Relaxed structures: Pm-3m NdZn(110) on P-3m1 Ag2F(01-11)

6 cells of NdZn(110) on 6 of Ag2F(01-11), with [1-12] along [2-1-10]; the film is strained by −0.4% and −0.9% in the plane and +0.8% along its normal. The learned potential PET-MAD placed the film on the substrate, for up to three pairs of terminations. DFT then relaxed up to 6 Å on each side of the interface, with the rest of the substrate held and the rest of the film rigid, and the same atoms of each slab alone.

The interface (60 Ag, 30 F, 30 Nd and 30 Zn atoms), relaxed in r2SCAN+rVV10:
150
Lattice="8.9094 0 0 0 12.5322 0 0 0 38.4" pbc="T T F"
F 0.004 4.149 7.396
F 2.974 4.149 7.396
F 5.944 4.149 7.396
F 1.489 10.415 7.396
F 4.459 10.415 7.396
F 7.429 10.415 7.396
Ag 1.485 6.084 7.544
Ag 4.455 6.084 7.544
Ag 7.425 6.084 7.544
Ag 0 12.35 7.544
Ag 2.97 12.35 7.544
Ag 5.94 12.35 7.544
Ag 1.479 2.232 7.621
Ag 4.449 2.232 7.621
Ag 7.418 2.232 7.621
Ag 2.964 8.498 7.621
Ag 5.934 8.498 7.621
Ag 8.903 8.498 7.621
F 1.49 3.204 9.945
F 4.46 3.204 9.945
F 7.429 3.204 9.945
Ag 0 5.103 9.857
Ag 2.97 5.103 9.857
Ag 5.94 5.103 9.857
F 0.005 9.47 9.945
F 2.975 9.47 9.945
F 5.944 9.47 9.945
Ag 1.485 11.369 9.857
Ag 4.455 11.369 9.857
Ag 7.425 11.369 9.857
Ag 2.964 1.238 9.978
Ag 5.934 1.238 9.978
Ag 8.903 1.238 9.978
Ag 1.479 7.504 9.978
Ag 4.449 7.504 9.978
Ag 7.419 7.504 9.978
Ag 1.485 4.062 12.206
Ag 4.455 4.062 12.206
Ag 7.424 4.062 12.206
Ag 0 10.328 12.206
Ag 2.97 10.328 12.206
Ag 5.94 10.328 12.206
Ag 1.485 0.161 12.331
Ag 4.455 0.161 12.331
Ag 7.424 0.161 12.331
F 0 2.111 12.268
F 2.97 2.111 12.268
F 5.94 2.111 12.268
Ag 0 6.427 12.331
Ag 2.97 6.427 12.331
Ag 5.94 6.427 12.331
F 1.485 8.377 12.268
F 4.455 8.377 12.268
F 7.424 8.377 12.268
Ag 4.455 5.329 14.537
Ag 1.513 5.416 14.532
Ag 7.398 5.367 14.517
Ag 4.333 9.543 14.537
Ag 5.937 11.812 14.62
Ag 8.894 11.822 14.575
Ag 3.019 11.855 14.632
Ag 0.034 3.043 14.708
Ag 2.958 3.035 14.671
Ag 5.96 3.021 14.725
Ag 7.504 9.552 14.713
F 1.506 1.168 14.784
F 4.457 1.23 14.811
F 7.443 1.201 14.779
F 4.88 7.45 15.336
F 7.875 7.402 15.414
Ag 1.54 9.71 15.461
F 1.811 7.324 16.066
Ag 1.553 4.106 16.93
Ag 7.464 4.088 16.893
Ag 5.773 10.013 16.877
Ag 1.413 12.114 16.929
Ag 4.437 4.037 16.977
Ag 7.396 12.252 17.064
Ag 4.518 12.418 17.117
Nd 3.843 7.061 17.254
F 2.852 1.602 17.431
Nd 8.739 6.963 17.4
Ag 8.616 9.94 17.694
Ag 0.037 1.857 17.815
Ag 6.089 1.998 17.895
Ag 3.155 10.076 17.934
F 6.287 6.97 18.06
F 1.915 7.044 18.575
Ag 8.897 4.32 19.248
Nd 3.029 2.595 19.392
Zn 6.704 0.053 19.591
Nd 5.924 4.904 19.629
Nd 5.971 8.923 19.641
F 4.495 6.884 19.711
Nd 0.903 11.808 19.898
F 3.14 0.364 20
Zn 1.961 5.708 20.16
Zn 0.124 8.888 20.159
Zn 8.901 2.061 20.37
F 5.184 2.716 20.5
Zn 2.756 9.362 20.47
Zn 8.266 6.455 20.753
Zn 7.024 11.423 21.866
Nd 3.978 12.466 22.138
Nd 4.105 6.538 22.219
Zn 1.259 7.407 22.192
Nd 6.736 2.058 22.303
Nd 0.943 4.234 22.392
Zn 1 1.146 22.529
Zn 4.296 9.5 22.466
Zn 6.89 5.263 22.592
Zn 3.896 3.494 22.683
Nd 7.151 8.434 22.674
Nd 1.127 10.444 22.732
Nd 8.561 0.06 25.062
Zn 5.591 1.104 25.062
Nd 2.621 2.148 25.062
Zn 8.561 3.193 25.062
Nd 5.591 4.237 25.062
Zn 2.621 5.282 25.062
Nd 8.561 6.326 25.062
Zn 5.591 7.37 25.062
Nd 2.621 8.415 25.062
Zn 8.561 9.459 25.062
Nd 5.591 10.503 25.062
Zn 2.621 11.548 25.062
Nd 4.104 0.049 27.652
Nd 7.074 2.137 27.652
Nd 1.134 4.226 27.652
Nd 4.104 6.315 27.652
Nd 7.074 8.403 27.652
Nd 1.134 10.492 27.652
Zn 1.141 1.103 28
Zn 4.111 3.191 28
Zn 7.08 5.28 28
Zn 1.141 7.369 28
Zn 4.111 9.457 28
Zn 7.08 11.546 28
Zn 5.615 1.069 30.213
Zn 8.585 3.158 30.213
Zn 2.645 5.247 30.213
Zn 5.615 7.336 30.213
Zn 8.585 9.424 30.213
Zn 2.645 11.513 30.213
Nd 8.583 0.026 30.555
Nd 2.643 2.115 30.555
Nd 5.613 4.204 30.555
Nd 8.583 6.293 30.555
Nd 2.643 8.381 30.555
Nd 5.613 10.47 30.555

The strained slab of Pm-3m NdZn(110) alone (30 Nd and 30 Zn atoms), relaxed in r2SCAN+rVV10:
60
Lattice="8.9094 0 0 0 12.5322 0 0 0 24" pbc="T T F"
Nd 3.487 0.046 6.794
Nd 6.457 2.137 6.794
Nd 0.517 4.224 6.793
Nd 3.487 6.313 6.794
Nd 6.457 8.403 6.795
Nd 0.517 10.49 6.794
Zn 0.517 1.09 6.987
Zn 3.487 3.179 6.987
Zn 6.458 5.269 6.987
Zn 0.517 7.356 6.986
Zn 3.487 9.445 6.988
Zn 6.457 11.535 6.987
Zn 4.963 1.105 9.256
Zn 7.934 3.195 9.257
Zn 1.992 5.28 9.256
Zn 4.963 7.371 9.256
Zn 7.933 9.46 9.258
Zn 1.993 11.546 9.257
Nd 7.934 0.06 9.458
Nd 1.994 2.146 9.459
Nd 4.964 4.236 9.458
Nd 7.933 6.326 9.459
Nd 1.994 8.412 9.459
Nd 4.964 10.503 9.459
Nd 3.477 0.062 11.979
Zn 0.507 1.106 11.979
Nd 6.447 2.15 11.979
Zn 3.477 3.195 11.979
Nd 0.507 4.239 11.979
Zn 6.447 5.283 11.979
Nd 3.477 6.328 11.979
Zn 0.507 7.372 11.979
Nd 6.447 8.416 11.979
Zn 3.477 9.461 11.979
Nd 0.507 10.505 11.979
Zn 6.447 11.549 11.979
Nd 7.93 0.05 14.569
Nd 1.99 2.139 14.569
Nd 4.96 4.228 14.569
Nd 7.93 6.317 14.569
Nd 1.99 8.405 14.569
Nd 4.96 10.494 14.569
Zn 4.967 1.104 14.917
Zn 7.936 3.193 14.917
Zn 1.997 5.282 14.917
Zn 4.967 7.37 14.917
Zn 7.936 9.459 14.917
Zn 1.997 11.548 14.917
Zn 0.531 1.071 17.129
Zn 3.501 3.16 17.129
Zn 6.471 5.249 17.129
Zn 0.531 7.337 17.129
Zn 3.501 9.426 17.129
Zn 6.471 11.515 17.129
Nd 3.499 0.028 17.472
Nd 6.469 2.117 17.472
Nd 0.529 4.206 17.472
Nd 3.499 6.294 17.472
Nd 6.469 8.383 17.472
Nd 0.529 10.472 17.472
